Relaxed structures: P21/m PbTi3O7(001) on P63/mmc MoS2(0001)

3 cells of PbTi3O7(001) on 8 of MoS2(0001), with [100] along [11-20]; the film is strained by −3.6% and −3.7% in the plane and +3.6% along its normal. The learned potential PET-MAD placed the film on the substrate, for up to three pairs of terminations. DFT then relaxed up to 6 Å on each side of the interface, with the rest of the substrate held and the rest of the film rigid, and the same atoms of each slab alone.

The strained slab of P21/m PbTi3O7(001) alone (84 O, 12 Pb and 36 Ti atoms), relaxed in r2SCAN+rVV10:
132
Lattice="6.3495 0 0 0 10.9977 0 0 0 34.56" pbc="T T F"
O 0.983 0.907 6.827
O 0.983 4.579 6.827
O 0.983 8.24 6.828
Pb 5.639 2.74 7.047
Pb 5.639 6.407 7.044
Pb 5.638 10.072 7.045
O 4.133 0.911 7.91
O 4.133 4.573 7.91
O 4.133 8.241 7.913
Ti 2.265 0.909 8.043
Ti 2.265 4.576 8.043
Ti 2.265 8.241 8.045
O 2.216 2.743 8.483
O 2.223 6.408 8.486
O 2.22 10.074 8.485
O 5.961 2.74 9.357
O 5.962 6.404 9.353
O 5.962 10.074 9.355
O 1.488 0.909 9.909
O 1.487 4.575 9.909
O 1.481 8.241 9.907
Ti 1.299 2.744 10.25
Ti 1.299 6.409 10.25
Ti 1.299 10.076 10.25
Pb 4.74 0.908 10.293
Pb 4.74 4.575 10.292
Pb 4.744 8.24 10.292
O 3.124 2.737 11.001
O 3.124 6.405 11.001
O 3.124 10.065 11.001
O 0.87 2.75 12.149
O 0.87 6.415 12.149
O 0.87 10.082 12.149
Ti 2.815 2.728 12.794
Ti 2.815 6.394 12.794
Ti 2.815 10.06 12.794
O 4.688 2.712 13.121
O 4.688 6.378 13.121
O 4.688 10.044 13.121
O 2.763 0.901 13.275
O 2.763 4.567 13.275
O 2.763 8.233 13.275
Ti 6.269 2.775 13.831
Ti 6.269 6.441 13.831
Ti 6.269 10.107 13.831
O 0.175 0.931 14.358
O 0.175 4.597 14.358
O 0.175 8.263 14.358
O 1.944 2.737 14.739
O 1.944 6.402 14.739
O 1.944 10.068 14.739
Ti 2.196 0.893 15.263
Ti 2.196 4.559 15.263
Ti 2.196 8.224 15.263
O 5.705 2.768 15.82
O 5.705 6.434 15.82
O 5.705 10.1 15.82
O 3.78 0.949 15.972
O 3.78 4.615 15.972
O 3.78 8.281 15.972
Ti 5.649 0.943 16.3
Ti 5.649 4.609 16.3
Ti 5.649 8.274 16.3
O 1.23 0.916 16.935
O 1.23 4.582 16.935
O 1.23 8.248 16.935
O 5.33 0.914 18.105
O 5.33 4.58 18.105
O 5.33 8.246 18.105
Pb 3.661 2.749 18.389
Pb 3.661 6.415 18.389
Pb 3.661 10.08 18.389
Ti 0.813 0.905 18.906
Ti 0.813 4.571 18.906
Ti 0.813 8.236 18.906
O 0.569 2.75 19.252
O 0.569 6.416 19.252
O 0.569 10.082 19.252
O 2.551 0.932 19.491
O 2.551 4.598 19.491
O 2.551 8.264 19.491
O 4.448 2.729 20.603
O 4.448 6.395 20.603
O 4.448 10.061 20.603
O 0.078 0.918 20.84
O 0.078 4.584 20.84
O 0.078 8.25 20.84
Ti 6.187 2.766 21.186
Ti 6.187 6.432 21.186
Ti 6.187 10.098 21.186
Pb 3.337 0.924 21.707
Pb 3.337 4.59 21.707
Pb 3.337 8.256 21.707
O 1.668 2.749 21.99
O 1.668 6.415 21.99
O 1.668 10.081 21.99
O 5.828 2.759 23.141
O 5.828 6.425 23.141
O 5.828 10.091 23.141
Ti 1.373 2.753 23.832
Ti 1.373 6.419 23.832
Ti 1.373 10.085 23.832
O 3.259 2.753 23.895
O 3.259 6.419 23.895
O 3.259 10.085 23.895
O 1.362 0.921 24.423
O 1.362 4.587 24.423
O 1.362 8.253 24.423
Ti 4.789 2.754 24.711
Ti 4.789 6.42 24.711
Ti 4.789 10.086 24.711
O 4.938 0.921 25.22
O 4.938 4.587 25.22
O 4.938 8.253 25.22
O 0.397 2.754 25.803
O 0.397 6.42 25.803
O 0.397 10.086 25.803
Ti 0.629 0.921 26.462
O 3.869 2.754 26.511
Ti 0.629 4.587 26.462
O 3.869 6.42 26.511
Ti 0.629 8.253 26.462
O 3.869 10.086 26.511
Ti 3.986 0.922 26.95
Ti 3.986 4.588 26.95
Ti 3.986 8.254 26.95
O 2.129 0.918 27.395
O 2.129 4.584 27.395
O 2.129 8.249 27.395
O 5.596 0.92 27.751
O 5.596 4.586 27.751
O 5.596 8.252 27.751

The interface (32 Mo, 84 O, 12 Pb, 64 S and 36 Ti atoms), relaxed in r2SCAN+rVV10:
228
Lattice="6.3495 0 0 0 10.9977 0 0 0 60.48" pbc="T T F"
S 1.586 0.918 7.637
S 4.761 0.918 7.637
S 3.174 3.667 7.637
S 6.348 3.667 7.637
S 1.586 6.417 7.637
S 4.761 6.417 7.637
S 3.174 9.166 7.637
S 6.348 9.166 7.637
Mo 3.173 1.833 9.192
Mo 6.347 1.833 9.192
Mo 1.585 4.583 9.192
Mo 4.76 4.583 9.192
Mo 3.173 7.332 9.192
Mo 6.347 7.332 9.192
Mo 1.585 10.082 9.192
Mo 4.76 10.082 9.192
S 1.585 0.918 10.748
S 4.76 0.918 10.748
S 3.173 3.668 10.748
S 6.347 3.668 10.748
S 1.585 6.417 10.748
S 4.76 6.417 10.748
S 3.173 9.167 10.748
S 6.347 9.167 10.748
S 0 1.833 13.797
S 3.175 1.833 13.797
S 1.587 4.582 13.797
S 4.762 4.582 13.797
S 0 7.332 13.797
S 3.175 7.332 13.797
S 1.587 10.081 13.797
S 4.762 10.081 13.797
Mo 1.587 0.916 15.353
Mo 4.762 0.916 15.353
Mo 0 3.666 15.353
Mo 3.175 3.666 15.353
Mo 1.587 6.415 15.353
Mo 4.762 6.415 15.353
Mo 0 9.165 15.353
Mo 3.175 9.165 15.353
S 0 1.833 16.909
S 3.175 1.833 16.909
S 1.587 4.582 16.909
S 4.762 4.582 16.909
S 0 7.332 16.909
S 3.175 7.332 16.909
S 1.587 10.081 16.909
S 4.762 10.081 16.909
S 1.587 0.916 19.999
S 4.762 0.916 19.999
S 0 3.666 19.999
S 3.175 3.666 19.999
S 1.587 6.415 19.999
S 4.762 6.415 19.999
S 0 9.165 19.999
S 3.175 9.165 19.999
Mo 0 1.833 21.554
Mo 3.175 1.833 21.554
Mo 1.587 4.582 21.554
Mo 4.762 4.582 21.554
Mo 0 7.332 21.554
Mo 3.175 7.332 21.554
Mo 1.587 10.081 21.554
Mo 4.762 10.081 21.554
S 1.587 0.916 23.11
S 4.762 0.916 23.11
S 0 3.666 23.11
S 3.175 3.666 23.11
S 1.587 6.415 23.11
S 4.762 6.415 23.11
S 0 9.165 23.11
S 3.175 9.165 23.11
S 3.16 7.348 26.148
S 6.335 7.353 26.144
S 1.585 10.116 26.149
S 4.756 10.116 26.143
S 3.166 1.866 26.172
S 6.339 1.863 26.17
S 1.577 4.596 26.177
S 4.755 4.596 26.174
Mo 1.579 0.942 27.718
Mo 4.752 0.936 27.718
Mo 3.17 3.692 27.735
Mo 6.338 3.687 27.738
Mo 1.572 6.443 27.707
Mo 4.746 6.438 27.708
Mo 3.173 9.189 27.695
Mo 6.342 9.196 27.693
S 6.327 7.378 29.228
S 6.336 1.84 29.272
S 3.163 1.851 29.285
S 1.581 4.616 29.288
S 4.756 4.619 29.29
S 3.155 7.365 29.259
S 1.598 10.095 29.258
S 4.757 10.093 29.256
O 0.148 3.26 31.926
O 0.099 10.56 31.909
O 0.178 6.823 31.962
O 3.68 3.224 32.325
O 3.653 10.551 32.325
O 3.699 6.87 32.358
Ti 1.76 10.548 32.627
Ti 1.793 3.224 32.665
Ti 1.815 6.874 32.701
O 1.865 1.384 33.063
O 1.92 5.043 33.132
O 1.87 8.719 33.074
Ti 5.15 10.551 33.249
Ti 5.175 3.221 33.251
Ti 5.193 6.875 33.277
O 5.431 1.388 33.887
O 5.453 5.046 33.92
O 5.443 8.714 33.897
O 0.917 3.21 34.43
O 0.905 10.551 34.402
O 0.934 6.885 34.457
Ti 1.065 1.378 34.939
Ti 1.066 8.729 34.946
Ti 1.072 5.041 34.963
O 4.512 3.215 35.286
O 4.516 6.883 35.295
O 4.527 10.55 35.286
O 2.619 1.371 35.706
O 2.617 5.042 35.748
O 2.622 8.741 35.71
Ti 4.5 1.384 35.855
Ti 4.499 5.046 35.859
Ti 4.501 8.719 35.857
O 0.049 1.379 36.53
O 0.045 5.04 36.543
O 0.051 8.723 36.534
O 4.182 1.381 37.693
O 4.182 5.047 37.693
O 4.182 8.713 37.693
Pb 2.513 3.216 37.976
Pb 2.513 6.881 37.976
Pb 2.513 10.547 37.976
Ti 6.014 1.372 38.494
Ti 6.014 5.038 38.494
Ti 6.014 8.704 38.494
O 5.77 3.217 38.84
O 5.77 6.883 38.84
O 5.77 10.549 38.84
O 1.403 1.399 39.079
O 1.403 5.065 39.079
O 1.403 8.731 39.079
O 3.299 3.196 40.191
O 3.299 6.862 40.191
O 3.299 10.528 40.191
O 5.28 1.385 40.428
O 5.28 5.051 40.428
O 5.28 8.717 40.428
Ti 5.039 3.233 40.773
Ti 5.039 6.899 40.773
Ti 5.039 10.565 40.773
Pb 2.189 1.391 41.295
Pb 2.189 5.057 41.295
Pb 2.189 8.723 41.295
O 0.519 3.216 41.578
O 0.519 6.882 41.578
O 0.519 10.548 41.578
O 4.622 3.221 42.749
O 4.622 6.887 42.749
O 4.622 10.553 42.749
Ti 0.196 3.195 43.382
Ti 0.196 6.861 43.382
Ti 0.196 10.527 43.382
O 2.069 3.179 43.709
O 2.069 6.845 43.709
O 2.069 10.511 43.709
O 0.145 1.368 43.863
O 0.145 5.034 43.863
O 0.145 8.7 43.863
Ti 3.65 3.242 44.419
Ti 3.65 6.908 44.419
Ti 3.65 10.574 44.419
O 3.906 1.399 44.946
O 3.906 5.064 44.946
O 3.906 8.73 44.946
O 5.675 3.204 45.327
O 5.675 6.87 45.327
O 5.675 10.535 45.327
Ti 5.927 1.36 45.851
Ti 5.927 5.026 45.851
Ti 5.927 8.691 45.851
O 3.087 3.235 46.408
O 3.087 6.901 46.408
O 3.087 10.567 46.408
O 1.162 1.416 46.56
O 1.162 5.082 46.56
O 1.162 8.748 46.56
Ti 3.031 1.41 46.889
Ti 3.031 5.075 46.889
Ti 3.031 8.741 46.889
O 4.986 1.386 47.531
O 4.986 5.051 47.531
O 4.986 8.717 47.531
O 2.724 1.399 48.676
O 2.724 5.065 48.676
O 2.724 8.731 48.676
Ti 4.565 1.393 49.43
Pb 1.116 3.23 49.386
Ti 4.565 5.059 49.43
Pb 1.116 6.896 49.386
Ti 4.565 8.725 49.43
Pb 1.116 10.562 49.386
O 4.348 3.227 49.759
O 4.348 6.893 49.759
O 4.348 10.559 49.759
O 6.247 1.396 50.309
O 6.247 5.062 50.309
O 6.247 8.728 50.309
O 3.665 1.394 51.206
O 3.665 5.06 51.206
O 3.665 8.726 51.206
Ti 3.581 3.225 51.643
Ti 3.581 6.891 51.643
Ti 3.581 10.557 51.643
O 1.733 3.226 51.773
O 1.733 6.892 51.773
O 1.733 10.557 51.773
Pb 0.168 1.401 52.632
Pb 0.168 5.067 52.632
Pb 0.168 8.733 52.632
O 4.855 3.223 52.874
O 4.855 6.889 52.874
O 4.855 10.555 52.874

The strained slab of P21/m PbTi3O7(001) alone (84 O, 12 Pb and 36 Ti atoms), relaxed in r2SCAN+rVV10:
132
Lattice="6.3495 0 0 0 10.9977 0 0 0 34.56" pbc="T T F"
O 0.22 3.225 6.796
O 0.221 6.891 6.796
O 0.221 10.556 6.796
O 3.713 3.225 7.188
O 3.713 6.891 7.188
O 3.713 10.557 7.188
Ti 1.835 3.225 7.58
Ti 1.835 6.891 7.581
Ti 1.835 10.556 7.581
O 1.939 1.392 8.014
O 1.939 5.058 8.014
O 1.939 8.724 8.014
Ti 5.213 3.225 8.107
Ti 5.213 6.891 8.107
Ti 5.213 10.557 8.107
O 5.463 1.392 8.762
O 5.463 5.058 8.762
O 5.463 8.724 8.762
O 0.918 3.225 9.324
O 0.919 6.891 9.324
O 0.918 10.557 9.324
Ti 1.069 1.392 9.842
Ti 1.069 5.058 9.842
Ti 1.07 8.724 9.842
O 4.509 3.226 10.14
O 4.509 6.892 10.14
O 4.51 10.558 10.14
O 2.611 1.395 10.635
O 2.611 5.06 10.635
O 2.611 8.726 10.636
Ti 4.495 1.392 10.729
Ti 4.495 5.058 10.729
Ti 4.495 8.724 10.729
O 0.036 1.39 11.414
O 0.036 5.056 11.414
O 0.036 8.722 11.414
O 4.181 1.389 12.572
O 4.181 5.055 12.572
O 4.181 8.721 12.572
Pb 2.512 3.224 12.855
Pb 2.512 6.89 12.855
Pb 2.512 10.556 12.855
Ti 6.014 1.38 13.372
Ti 6.014 5.046 13.372
Ti 6.014 8.712 13.372
O 5.77 3.226 13.718
O 5.77 6.891 13.718
O 5.77 10.557 13.718
O 1.402 1.407 13.958
O 1.402 5.073 13.958
O 1.402 8.739 13.958
O 3.299 3.205 15.07
O 3.299 6.871 15.07
O 3.299 10.537 15.07
O 5.279 1.393 15.306
O 5.279 5.059 15.306
O 5.279 8.725 15.306
Ti 5.039 3.241 15.652
Ti 5.039 6.907 15.652
Ti 5.039 10.573 15.652
Pb 2.188 1.399 16.173
Pb 2.188 5.065 16.173
Pb 2.188 8.731 16.173
O 0.519 3.224 16.456
O 0.519 6.89 16.456
O 0.519 10.556 16.456
O 4.622 3.229 17.628
O 4.622 6.895 17.628
O 4.622 10.561 17.628
Ti 0.195 3.203 18.261
Ti 0.195 6.869 18.261
Ti 0.195 10.535 18.261
O 2.068 3.187 18.587
O 2.068 6.853 18.587
O 2.068 10.519 18.587
O 0.144 1.376 18.741
O 0.144 5.042 18.741
O 0.144 8.708 18.741
Ti 3.65 3.25 19.298
Ti 3.65 6.916 19.298
Ti 3.65 10.582 19.298
O 3.905 1.407 19.824
O 3.905 5.073 19.824
O 3.905 8.739 19.824
O 5.675 3.212 20.205
O 5.675 6.878 20.205
O 5.675 10.544 20.205
Ti 5.927 1.368 20.73
Ti 5.927 5.034 20.73
Ti 5.927 8.7 20.73
O 3.086 3.243 21.286
O 3.086 6.909 21.286
O 3.086 10.575 21.286
O 1.161 1.424 21.439
O 1.161 5.09 21.439
O 1.161 8.756 21.439
Ti 3.03 1.418 21.767
Ti 3.03 5.084 21.767
Ti 3.03 8.75 21.767
O 4.985 1.394 22.409
O 4.985 5.06 22.409
O 4.985 8.726 22.409
O 2.723 1.407 23.554
O 2.723 5.073 23.554
O 2.723 8.739 23.554
Ti 4.564 1.401 24.309
Pb 1.116 3.238 24.265
Ti 4.564 5.067 24.309
Pb 1.116 6.904 24.265
Ti 4.564 8.733 24.309
Pb 1.116 10.57 24.265
O 4.347 3.235 24.638
O 4.347 6.901 24.638
O 4.347 10.567 24.638
O 6.246 1.404 25.188
O 6.246 5.07 25.188
O 6.246 8.736 25.188
O 3.664 1.402 26.084
O 3.664 5.068 26.084
O 3.664 8.734 26.084
Ti 3.581 3.233 26.521
Ti 3.581 6.899 26.521
Ti 3.581 10.565 26.521
O 1.732 3.234 26.651
O 1.732 6.9 26.651
O 1.732 10.566 26.651
Pb 0.167 1.409 27.51
Pb 0.167 5.075 27.51
Pb 0.167 8.741 27.51
O 4.855 3.231 27.752
O 4.855 6.897 27.752
O 4.855 10.563 27.752
